Relaxed point defects in InZnAsTe (Pca21)

Each is one defect in a periodic cell, named by the atoms that it adds and removes. Nearby atoms may have rearranged, and its site needn't be the most stable one. Unless it was free, the lattice is the bulk crystal's, which may come from another functional.

Zn in place of one In atom (As12In11Te12Zn13, charge -1), relaxed in r2SCAN:
48
Lattice="-7.4659 0 7.093 0 -8.625 7.093 7.4659 8.625 7.093" pbc="T T T"
As 0.559 1.123 2.545
In -0.699 -0.926 3.599
Te -0.65 3.263 6.133
Te 3.105 5.374 6.139
Te -0.584 -5.443 6.188
As -0.575 -1.14 6.236
As 3.169 1.151 6.237
As -4.439 1.153 6.309
Zn 0.529 -3.176 6.995
Zn 4.295 3.163 7.029
In -3.052 -0.905 7.141
In 0.717 0.952 7.174
Te -3.096 -5.372 9.689
Te -6.828 -3.281 9.692
Te 0.642 -3.288 9.682
Te -3.085 3.252 9.685
Te 4.387 3.257 9.698
Te 0.637 5.353 9.692
As 4.306 -1.15 9.8
As -3.174 -1.138 9.78
As 0.563 1.134 9.804
As 4.287 7.485 9.805
Zn -0.545 -5.558 10.548
Zn -4.292 -3.157 10.554
Zn 3.175 -3.173 10.56
Zn -0.566 3.136 10.581
Zn 6.919 3.131 10.633
Zn 3.171 5.459 10.57
In -0.723 -0.982 10.712
In -4.512 0.94 10.691
In 3.02 0.942 10.731
In -4.464 -7.678 10.782
Te -4.38 -3.262 13.228
Te -0.645 3.287 13.241
Te 3.093 5.345 13.234
As -0.553 -1.136 13.341
As 3.175 1.144 13.352
As -0.483 7.605 13.398
Zn -3.2 -5.51 14.097
Zn 0.574 -3.149 14.115
Zn 4.35 3.148 14.102
Zn 0.543 5.534 14.106
Zn -6.749 -7.661 14.258
In -3.017 -0.955 14.263
In 4.513 -0.936 14.27
In 0.723 0.97 14.28
As 0.558 1.134 16.895
In -0.713 -0.961 17.877

In in place of one Te atom (As12In13Te11Zn12, charge +1), relaxed in r2SCAN:
48
Lattice="-7.4659 0 7.093 0 -8.625 7.093 7.4659 8.625 7.093" pbc="T T T"
As 0.625 1.117 2.647
In -0.714 -0.97 3.621
Te -0.657 -5.394 6.037
Te -0.634 3.262 6.218
Te 3.074 5.375 6.213
As -0.51 -1.198 6.252
As -4.267 1.156 6.258
As 3.145 1.167 6.271
Zn 0.699 -3.279 6.795
Zn 4.299 3.154 7.043
In -2.968 -0.944 7.177
In 0.716 0.917 7.236
In 0.71 -3.169 9.361
Te -3.043 -5.334 9.64
Te -6.827 -3.264 9.651
Te -3.196 3.29 9.676
Te 4.33 3.295 9.685
Te 0.612 5.335 9.741
As -3.062 -1.122 9.794
As 4.195 -1.061 9.778
As 4.286 7.506 9.804
As 0.457 1.09 9.854
Zn -4.281 -3.102 10.42
Zn 6.856 3.149 10.496
Zn -0.643 3.128 10.592
Zn 3.155 5.498 10.599
In -4.457 -7.658 10.734
In 2.917 1.035 10.748
Zn -0.732 -5.833 10.761
Zn 3.505 -3.109 10.776
In -4.422 0.9 10.756
In -0.6 -1.157 10.869
Te -4.273 -3.259 13.073
Te -0.666 3.283 13.243
Te 3.102 5.387 13.246
As -0.574 7.478 13.318
As 3.164 1.181 13.357
As -0.577 -1.099 13.465
Zn -3.191 -5.432 14.097
Zn 4.326 3.181 14.071
Zn 0.568 5.487 14.091
In -6.751 -7.66 14.186
Zn 0.525 -3.107 14.197
In -3.059 -0.948 14.243
In 4.456 -0.907 14.279
In 0.726 1 14.29
As 0.554 1.162 16.895
In -0.756 -0.954 17.794

In in place of one Te atom (As12In13Te11Zn12, charge +3), relaxed in r2SCAN:
48
Lattice="-7.4659 0 7.093 0 -8.625 7.093 7.4659 8.625 7.093" pbc="T T T"
As 0.64 1.174 2.635
In -0.765 -0.94 3.573
Te -0.695 -5.352 6.165
As -0.611 -1.033 6.21
As -4.299 1.144 6.223
Te -0.656 3.293 6.189
Te 3.1 5.353 6.176
As 3.184 1.171 6.274
Zn 0.52 -3.09 6.434
In -3.069 -0.97 7.135
Zn 4.331 3.162 7.054
In 0.744 0.982 7.173
In 1.244 -4.285 9.604
Te -3.137 -5.342 9.688
Te -6.826 -3.228 9.691
Te -3.106 3.235 9.675
Te 4.348 3.275 9.691
Te 0.638 5.405 9.661
As -3.167 -1.2 9.764
As 4.264 -1.038 9.783
As 0.557 1.188 9.784
As 4.259 7.495 9.776
Zn -4.335 -3.162 10.609
Zn -0.496 3.219 10.624
Zn 6.848 3.199 10.567
Zn 3.167 5.468 10.559
In -4.502 -7.69 10.702
Zn -0.89 -5.915 10.778
Zn 3.705 -3.094 10.778
In -4.427 0.878 10.78
In 2.986 1.023 10.793
In -0.897 -0.645 10.85
Te -0.648 3.314 13.246
Te 3.073 5.367 13.21
Te -4.365 -3.264 13.283
As -0.578 7.482 13.325
As -0.557 -1.101 13.368
As 3.156 1.179 13.384
Zn -3.19 -5.501 14.098
Zn 0.57 -3.107 14.105
Zn 4.251 3.196 14.122
Zn 0.577 5.508 14.11
In -6.751 -7.67 14.169
In -3.02 -0.927 14.267
In 4.454 -0.908 14.265
In 0.712 1.024 14.292
As 0.523 1.215 16.898
In -0.717 -0.912 17.805

In in place of one Te atom (As12In13Te11Zn12, charge -1), loosely relaxed in r2SCAN:
48
Lattice="-7.4659 0 7.093 0 -8.625 7.093 7.4659 8.625 7.093" pbc="T T T"
As 0.56 1.005 2.679
In -0.717 -1.065 3.595
Te -0.629 -5.352 6.079
As -0.526 -1.178 6.196
As -4.296 1.126 6.237
As 3.139 1.109 6.228
Te -0.65 3.231 6.202
Te 3.056 5.334 6.211
Zn 0.676 -3.133 7.028
Zn 4.277 3.095 7.023
In -2.961 -0.954 7.166
In 0.702 0.927 7.211
In 0.664 -3.449 9.524
Te -2.904 -5.387 9.685
Te -6.758 -3.353 9.653
Te -3.176 3.234 9.659
Te 4.36 3.26 9.679
Te 0.598 5.367 9.698
As -3.005 -1.153 9.781
As 4.194 -1.14 9.776
As 0.516 1.203 9.821
As 4.269 7.454 9.794
Zn -4.179 -3.163 10.439
Zn 6.883 3.104 10.553
Zn -0.625 3.173 10.569
Zn 3.129 5.453 10.58
In -4.415 -7.647 10.703
Zn -0.264 -5.544 10.673
Zn 3.395 -3.202 10.74
In -0.428 -1.151 10.651
In -4.456 0.817 10.691
In 2.95 0.986 10.74
Te -4.316 -3.274 13.094
Te -0.667 3.269 13.236
Te 3.104 5.347 13.236
As -0.579 -1.1 13.328
As -0.571 7.475 13.333
As 3.169 1.154 13.361
Zn -3.197 -5.462 14.063
Zn 0.458 -3.123 14.124
Zn 4.352 3.143 14.123
Zn 0.57 5.47 14.106
In -6.763 -7.646 14.238
In -3.027 -0.984 14.223
In 4.445 -0.954 14.276
In 0.707 0.944 14.281
As 0.56 1.123 16.894
In -0.773 -0.967 17.808

In in place of one Te atom (As12In13Te11Zn12, charge -3), relaxed in r2SCAN:
48
Lattice="-7.4659 0 7.093 0 -8.625 7.093 7.4659 8.625 7.093" pbc="T T T"
As 0.468 1.179 2.713
In -0.702 -0.967 3.608
Te -0.65 -5.335 6.082
As -0.545 -1.142 6.216
As 3.147 1.14 6.249
Te -0.647 3.262 6.187
Te 3.111 5.375 6.179
As -4.293 1.194 6.275
Zn 4.271 3.151 7.026
Zn 0.608 -3.103 7.121
In -2.98 -0.91 7.201
In 0.701 0.966 7.234
Te -3.135 -5.367 9.649
In 0.751 -3.47 9.587
Te -6.825 -3.327 9.681
Te -3.04 3.271 9.737
Te 4.345 3.255 9.692
Te 0.636 5.356 9.706
As 4.327 -1.186 9.814
As -3.163 -1.059 9.808
As 4.276 7.511 9.811
As 0.543 1.091 9.851
Zn -4.249 -3.104 10.482
Zn 3.161 5.483 10.549
Zn -0.563 -5.352 10.572
Zn 3.037 -3.16 10.555
In -0.556 -1.295 10.573
Zn -0.526 3.099 10.564
Zn 6.858 3.096 10.56
In -4.456 -7.626 10.743
In 2.992 0.882 10.699
In -4.523 0.982 10.69
Te -4.323 -3.242 13.137
Te -0.641 3.276 13.249
Te 3.105 5.376 13.221
As -0.569 -1.101 13.291
As 3.176 1.145 13.33
As -0.541 7.507 13.362
Zn 0.536 -3.098 14.106
Zn 4.324 3.142 14.093
Zn 0.572 5.484 14.128
Zn -3.151 -5.414 14.171
In -6.758 -7.606 14.292
In -2.988 -0.952 14.275
In 4.451 -0.954 14.287
In 0.719 0.929 14.276
As 0.568 1.136 16.897
In -0.715 -0.946 17.818

In in place of one Te atom (As12In13Te11Zn12, charge +2, atomic moments summing to 0.5 μB), relaxed in r2SCAN:
48
Lattice="-7.4659 0 7.093 0 -8.625 7.093 7.4659 8.625 7.093" pbc="T T T"
As 0.627 1.106 2.651
In -0.716 -0.986 3.597
Te -0.663 -5.395 6.101
As -4.276 1.144 6.241
Te -0.644 3.266 6.186
Te 3.092 5.357 6.201
As -0.549 -1.142 6.254
As 3.17 1.158 6.273
Zn 0.62 -3.208 6.673
Zn 4.318 3.144 7.054
In -3.018 -0.965 7.156
In 0.733 0.948 7.203
In 0.796 -3.06 9.413
Te -3.074 -5.339 9.662
Te -6.827 -3.285 9.668
Te -3.165 3.26 9.678
Te 4.346 3.273 9.693
Te 0.622 5.347 9.699
As -3.131 -1.16 9.78
As 4.214 -1.068 9.778
As 0.507 1.146 9.822
As 4.285 7.483 9.801
Zn -4.312 -3.144 10.506
Zn 6.862 3.135 10.533
Zn -0.624 3.174 10.604
Zn 3.155 5.468 10.575
In -4.463 -7.684 10.719
Zn -0.767 -5.865 10.738
Zn 3.591 -3.132 10.776
In -0.746 -0.918 10.845
In -4.431 0.907 10.768
In 2.957 1.026 10.775
Te -4.304 -3.278 13.168
Te -0.657 3.284 13.246
Te 3.093 5.368 13.225
As -0.569 7.467 13.325
As -0.559 -1.122 13.421
As 3.172 1.171 13.377
Zn -3.181 -5.476 14.109
Zn 4.299 3.185 14.097
Zn 0.578 5.483 14.101
In -6.739 -7.682 14.196
Zn 0.551 -3.135 14.151
In -3.035 -0.95 14.251
In 4.464 -0.921 14.282
In 0.726 0.998 14.282
As 0.55 1.154 16.889
In -0.734 -0.961 17.804

In in place of one Te atom (As12In13Te11Zn12, charge -2, atomic moments summing to 0.5 μB), loosely relaxed in r2SCAN:
48
Lattice="-7.4659 0 7.093 0 -8.625 7.093 7.4659 8.625 7.093" pbc="T T T"
As 0.503 1.15 2.694
In -0.72 -0.966 3.612
Te -0.644 -5.327 6.073
As -0.542 -1.138 6.213
Te -0.654 3.273 6.216
Te 3.093 5.372 6.194
As 3.151 1.144 6.254
As -4.3 1.181 6.253
Zn 4.28 3.15 7.027
Zn 0.62 -3.108 7.079
In -2.982 -0.912 7.184
In 0.709 0.96 7.231
In 0.742 -3.428 9.567
Te -3.035 -5.345 9.675
Te -6.819 -3.306 9.677
Te -3.05 3.234 9.699
Te 4.339 3.254 9.69
Te 0.632 5.368 9.706
As 4.25 -1.203 9.814
As -3.158 -1.071 9.791
As 0.539 1.114 9.845
As 4.27 7.502 9.805
Zn -4.248 -3.11 10.475
Zn 6.858 3.113 10.544
Zn 3.126 -3.258 10.626
In -0.587 -1.239 10.589
Zn -0.528 3.118 10.572
Zn 3.156 5.475 10.568
In -4.45 -7.622 10.723
Zn -0.471 -5.436 10.663
In 2.98 0.909 10.719
In -4.506 0.956 10.706
Te -4.336 -3.235 13.124
Te -0.647 3.285 13.244
Te 3.103 5.373 13.233
As -0.581 -1.091 13.3
As 3.175 1.162 13.346
As -0.552 7.507 13.352
Zn -3.195 -5.415 14.129
Zn 0.523 -3.081 14.117
Zn 4.339 3.157 14.107
Zn 0.571 5.489 14.122
In -6.766 -7.601 14.261
In -3.004 -0.956 14.27
In 4.451 -0.939 14.282
In 0.711 0.943 14.271
As 0.551 1.135 16.891
In -0.754 -0.963 17.815

In in place of one As atom (As11In13Te12Zn12, charge -2), loosely relaxed in r2SCAN:
48
Lattice="-7.4659 0 7.093 0 -8.625 7.093 7.4659 8.625 7.093" pbc="T T T"
In 0.472 1.311 2.728
In -0.734 -0.939 3.611
Te -0.644 -5.336 6.096
Te 3.11 5.338 6.147
As -4.24 1.148 6.166
Te -0.661 3.337 6.218
As -0.583 -1.172 6.27
As 3.219 1.129 6.299
Zn 0.542 -3.146 7.056
In 0.723 0.947 7.127
Zn 4.307 3.134 7.071
In -3.001 -0.92 7.221
Te -3.189 -5.282 9.658
Te -6.886 -3.311 9.654
Te 0.691 -3.213 9.715
Te -3.046 3.239 9.702
Te 4.378 3.262 9.718
Te 0.647 5.333 9.684
As -3.122 -1.17 9.835
As 4.289 -1.173 9.805
As 0.573 1.168 9.777
As 4.251 7.412 9.762
Zn -4.394 -3.119 10.548
Zn -0.695 -5.308 10.648
Zn 3.211 -3.219 10.579
Zn -0.564 3.145 10.567
Zn 3.131 5.454 10.587
In -4.39 -7.692 10.66
In -0.671 -0.953 10.704
In -4.496 0.89 10.749
In 3.014 0.937 10.713
Te -4.39 -3.264 13.232
Te -0.64 3.265 13.237
Te 3.094 5.383 13.236
As -0.541 -1.126 13.341
As 3.19 1.144 13.342
As -0.54 7.48 13.275
Zn -3.173 -5.476 14.141
Zn 0.586 -3.123 14.128
Zn 4.326 3.176 14.094
Zn 0.561 5.491 14.101
In -6.681 -7.679 14.262
In -3.005 -0.972 14.285
In 4.495 -0.966 14.256
In 0.736 0.966 14.283
As 0.573 1.109 16.899
Zn -0.549 3.118 17.662
In -0.72 -1.004 17.786

In in place of one As atom (As11In13Te12Zn12, charge -1, atomic moments summing to 0.6 μB), loosely relaxed in r2SCAN:
48
Lattice="-7.4659 0 7.093 0 -8.625 7.093 7.4659 8.625 7.093" pbc="T T T"
In 0.511 1.23 2.69
In -0.843 -0.907 3.697
Te -0.657 -5.308 6.048
Te 3.119 5.336 6.137
As -4.255 1.143 6.169
Te -0.636 3.281 6.217
As -0.585 -1.185 6.318
As 3.24 1.132 6.328
Zn 0.57 -3.176 7.039
Zn 4.318 3.151 7.077
In -3.026 -0.928 7.229
In 0.756 0.912 7.163
Te -3.17 -5.318 9.653
Te 0.677 -3.303 9.704
Te -6.852 -3.215 9.669
Te -3.017 3.252 9.681
Te 4.367 3.267 9.715
Te 0.641 5.331 9.679
As 4.285 -1.182 9.801
As -3.154 -1.125 9.847
As 0.582 1.131 9.797
As 4.218 7.411 9.754
Zn 3.214 -3.225 10.578
Zn -4.356 -3.106 10.56
Zn -0.541 3.129 10.574
Zn 3.119 5.44 10.586
In -4.444 -7.71 10.663
Zn -0.754 -5.294 10.7
In -0.693 -0.981 10.708
In 3.031 0.928 10.72
In -4.451 0.99 10.798
Te -4.37 -3.272 13.228
Te -0.635 3.277 13.24
Te 3.099 5.375 13.235
As -0.53 -1.147 13.337
As 3.195 1.141 13.344
As -0.529 7.494 13.281
Zn -3.179 -5.487 14.126
Zn 0.605 -3.139 14.12
Zn 4.329 3.17 14.075
Zn 0.572 5.5 14.104
In -6.728 -7.603 14.186
In 4.5 -0.967 14.245
In -2.983 -0.984 14.286
In 0.734 0.966 14.263
As 0.544 1.139 16.877
Zn -0.551 3.18 17.607
In -0.724 -0.993 17.783

In in place of one Zn atom (As12In13Te12Zn11, charge +1), relaxed in r2SCAN:
48
Lattice="-7.4659 0 7.093 0 -8.625 7.093 7.4659 8.625 7.093" pbc="T T T"
As 0.573 1.135 2.694
In -0.724 -0.974 3.549
Te -0.708 -5.446 6.097
Te -0.636 3.28 6.146
Te 3.099 5.362 6.146
As -0.624 -0.988 6.199
As -4.303 1.164 6.235
As 3.188 1.157 6.252
In 0.561 -3.13 7.02
Zn 4.306 3.171 7.024
In -3.076 -0.943 7.184
In 0.759 1.028 7.208
Te -3.096 -5.367 9.687
Te -6.819 -3.287 9.689
Te -3.088 3.25 9.699
Te 4.36 3.262 9.68
Te 0.651 5.342 9.682
Te 0.655 -3.29 9.816
As -3.173 -1.148 9.795
As 4.298 -1.142 9.808
As 0.566 1.15 9.816
As 4.28 7.474 9.783
Zn -4.298 -3.166 10.525
Zn 6.88 3.125 10.511
Zn -0.6 -5.544 10.59
Zn 3.237 -3.17 10.596
Zn -0.565 3.148 10.585
Zn 3.171 5.457 10.562
In -4.459 -7.684 10.708
In -0.736 -0.926 10.74
In -4.451 0.941 10.731
In 3.021 0.95 10.735
Te -4.254 -3.272 13.203
Te -0.643 3.283 13.241
Te 3.097 5.365 13.224
As 3.168 1.144 13.35
As -0.557 7.471 13.34
As -0.545 -1.132 13.35
Zn 0.579 -3.139 14.119
Zn 4.239 3.158 14.141
Zn 0.577 5.478 14.111
Zn -3.132 -5.514 14.156
In -6.729 -7.704 14.27
In 4.454 -0.95 14.261
In -2.977 -0.906 14.297
In 0.72 0.974 14.266
As 0.558 1.13 16.884
In -0.705 -0.98 17.809

In in place of one Zn atom (As12In13Te12Zn11, charge -1), relaxed in r2SCAN:
48
Lattice="-7.4659 0 7.093 0 -8.625 7.093 7.4659 8.625 7.093" pbc="T T T"
As 0.551 1.172 2.733
In -0.747 -0.892 3.717
Te -0.579 3.223 6.184
Te 3.066 5.44 6.167
As -0.526 -1.229 6.301
As 3.165 1.202 6.269
As -4.35 1.292 6.257
In 0.844 -3.716 6.627
Zn 4.257 3.232 7.012
In -2.978 -0.798 7.117
In 0.713 0.904 7.201
Te -3.069 -5.336 9.676
Te 0.626 -3.233 9.707
As -3.164 -1.066 9.728
Te -3.111 3.315 9.721
Te 4.314 3.316 9.657
Te 0.601 5.37 9.728
Te -6.835 -3.258 9.766
As 0.547 1.126 9.832
As 4.278 7.535 9.834
As 4.281 -1.1 9.857
Zn -4.264 -3.102 10.435
Zn -0.531 -5.42 10.614
Zn 3.106 -3.116 10.595
Zn -0.572 3.132 10.6
Zn 3.127 5.513 10.574
In -4.479 -7.608 10.728
In -4.454 0.965 10.742
In -0.739 -0.99 10.77
In 3.007 0.998 10.767
Te -3.705 -3.157 12.999
Te 6.393 2.615 12.951
Te 3.095 5.454 13.244
Te -0.665 3.232 13.267
As -0.572 -1.141 13.388
As 3.145 1.187 13.381
As -0.539 7.362 13.416
Zn -3.099 -5.427 14.168
Zn 0.531 -3.151 14.156
In 0.734 0.896 14.24
Zn 4.167 3.23 14.164
Zn 0.581 5.377 14.185
In -6.77 -7.742 14.308
In 4.474 -0.89 14.299
In -2.978 -0.811 14.353
As 0.559 1.118 16.845
Zn -0.607 3.11 17.519
In -0.732 -0.916 17.9

Te in place of one As atom (As23In24Te25Zn24, charge +1), relaxed in r2SCAN:
96
Lattice="-7.4659 -8.625 -7.093 -7.4659 8.625 -7.093 14.9319 0 -7.093" pbc="T T T"
Te 0.573 1.121 -18.589
Zn 3.186 -3.174 -17.79
In -0.836 -1.178 -17.571
In -4.461 0.955 -17.629
In 3.253 0.951 -17.574
Te -4.395 -3.267 -15.137
Te 3.071 -3.264 -15.133
Te -0.675 3.288 -15.103
Te 3.073 5.355 -15.132
As -0.575 -1.164 -14.977
As -8.024 -1.145 -15.033
As -4.296 1.148 -15.015
As 3.183 1.154 -14.976
Zn 4.278 -5.471 -14.268
Zn 0.566 -3.177 -14.234
Zn -3.2 3.167 -14.232
Zn 4.309 3.175 -14.233
Zn 0.566 5.496 -14.237
In -10.474 -0.966 -14.126
In -3.045 -0.964 -14.08
In 4.461 -0.973 -14.081
In -6.755 0.961 -14.107
In 0.706 0.966 -14.112
Te -3.058 -5.359 -11.605
Te 4.362 -5.358 -11.602
Te -6.792 -3.286 -11.606
Te 0.652 -3.281 -11.579
Te 8.131 -3.251 -11.599
Te -10.511 3.287 -11.602
Te -3.072 3.257 -11.58
Te 4.398 3.267 -11.579
Te 0.641 5.34 -11.585
Te 8.142 5.319 -11.604
As 0.57 -7.494 -11.484
As -10.598 -1.186 -11.498
As -3.172 -1.155 -11.463
As 4.299 -1.157 -11.465
As -6.898 1.136 -11.483
As 0.571 1.13 -11.489
As 8.037 1.135 -11.488
As 4.242 7.461 -11.497
Zn -0.554 -5.495 -10.707
Zn -4.285 -3.176 -10.712
Zn 3.156 -3.157 -10.699
Zn 10.641 -3.161 -10.698
Zn -7.996 3.148 -10.701
Zn -0.561 3.126 -10.705
Zn 6.907 3.121 -10.7
Zn 3.139 5.443 -10.7
Zn -4.289 5.456 -10.715
Zn 6.801 -5.306 -10.636
In -8.143 -0.985 -10.566
In -0.718 -0.968 -10.558
In 6.747 -0.948 -10.551
In -4.451 0.953 -10.556
In 3.02 0.955 -10.556
In 10.485 0.951 -10.567
In -0.717 7.656 -10.564
Te -8.146 -5.321 -8.071
Te -4.39 5.362 -8.05
As -4.252 -7.47 -7.97
Te -0.655 -5.356 -8.049
Te -4.39 -3.263 -8.047
Te 3.069 -3.265 -8.043
Te -8.124 3.268 -8.044
Te -0.661 3.266 -8.048
Te 6.809 3.268 -8.047
As -8.058 7.444 -7.965
As -8.033 -1.14 -7.938
As -0.568 -1.142 -7.934
As 6.897 -1.142 -7.932
As 3.165 1.15 -7.933
As 10.623 1.148 -7.944
As -4.3 1.153 -7.937
In -6.749 -7.665 -7.284
Zn -3.162 -5.449 -7.175
Zn -6.896 -3.136 -7.172
Zn 0.556 -3.149 -7.173
Zn -3.172 3.16 -7.174
Zn 4.294 3.159 -7.171
Zn -6.898 5.462 -7.178
Zn 0.556 5.468 -7.174
In 4.443 -0.957 -7.018
In 11.897 -0.953 -7.029
In -3.021 -0.949 -7.023
In -6.746 0.96 -7.016
In 0.712 0.961 -7.016
In 8.174 0.959 -7.015
Te 0.668 -3.28 -4.512
Te -3.078 3.262 -4.51
As -3.178 -1.158 -4.4
As 4.304 -1.165 -4.397
As 0.568 1.135 -4.385
Zn -0.565 3.149 -3.648
In -0.722 -0.983 -3.508
In 3.04 0.955 -3.51

As in place of one Te atom (As25In24Te23Zn24, charge -1), relaxed in r2SCAN:
96
Lattice="-7.4659 -8.625 -7.093 -7.4659 8.625 -7.093 14.9319 0 -7.093" pbc="T T T"
As 0.56 1.183 -18.566
Zn 3.175 -3.163 -17.804
In -0.709 -0.938 -17.66
In -4.431 0.975 -17.661
In 3.019 0.97 -17.666
Te -0.651 3.282 -15.165
Te 3.061 5.36 -15.16
Te -4.388 -3.264 -15.136
Te 3.081 -3.26 -15.135
As -8.034 -1.137 -15.025
As -0.564 -1.135 -15.028
As 3.171 1.147 -15.034
As -4.3 1.156 -15.026
Zn 4.308 -5.466 -14.25
Zn 0.564 -3.146 -14.267
Zn -3.152 3.165 -14.266
Zn 4.284 3.17 -14.269
Zn 0.556 5.48 -14.257
In -10.486 -0.946 -14.096
In -3.016 -0.947 -14.102
In 4.457 -0.95 -14.088
In -6.754 0.969 -14.1
In 0.714 0.984 -14.117
Te -3.075 -5.361 -11.585
Te 4.428 -5.35 -11.591
Te -6.804 -3.278 -11.585
Te 0.655 -3.278 -11.597
As 8.129 -3.288 -11.588
Te -10.568 3.298 -11.583
Te -3.06 3.26 -11.594
Te 4.399 3.26 -11.595
Te 0.66 5.345 -11.584
Te 8.123 5.348 -11.59
As 0.577 -7.492 -11.494
As -10.625 -1.151 -11.471
As -3.169 -1.15 -11.475
As 4.346 -1.164 -11.467
As -6.906 1.14 -11.471
As 0.588 1.13 -11.481
As 8.013 1.089 -11.467
As 4.301 7.475 -11.483
Zn 7.031 -5.293 -10.793
Zn 10.406 -3.141 -10.785
Zn -8.024 -5.478 -10.665
Zn -0.554 -5.492 -10.711
Zn -4.294 -3.159 -10.677
Zn 3.182 -3.161 -10.728
In 6.877 -1.183 -10.653
Zn -8.059 3.149 -10.719
Zn -0.544 3.13 -10.703
Zn 6.916 3.112 -10.715
Zn -4.289 5.463 -10.72
Zn 3.18 5.459 -10.715
In -0.714 -0.964 -10.559
In 3.049 0.931 -10.562
In 10.474 0.947 -10.576
In -4.451 0.96 -10.553
In -0.711 7.661 -10.563
In -8.177 -0.97 -10.524
Te -0.666 -5.351 -8.045
Te -8.108 -5.319 -8.015
Te -4.422 -3.259 -8.023
Te 3.073 -3.265 -8.05
As 6.905 -1.154 -7.977
Te -8.126 3.275 -8.05
Te -0.655 3.275 -8.038
Te 6.81 3.27 -8.048
Te -4.391 5.368 -8.049
As -4.303 -7.47 -7.933
As -8.018 -1.169 -7.903
As -0.578 -1.139 -7.93
As 3.166 1.147 -7.933
As -4.304 1.15 -7.928
As 10.636 1.156 -7.944
As -8.038 7.491 -7.932
Zn 0.56 -3.144 -7.168
Zn -3.175 3.161 -7.163
Zn 4.298 3.155 -7.163
Zn -6.912 5.483 -7.168
Zn 0.566 5.486 -7.153
Zn -3.19 -5.451 -7.149
In -6.762 -7.648 -7.004
In -3.034 -0.964 -7
In 4.471 -0.959 -7.036
In 11.896 -0.966 -7.025
In 8.18 0.939 -7.036
In -6.76 0.958 -6.997
In 0.714 0.959 -7.006
Zn -6.909 -3.129 -6.91
Te 0.658 -3.275 -4.5
Te -3.065 3.265 -4.498
As -3.196 -1.182 -4.38
As 4.304 -1.153 -4.402
As 0.557 1.138 -4.378
In -0.745 -0.971 -3.469
In 3.014 0.946 -3.465
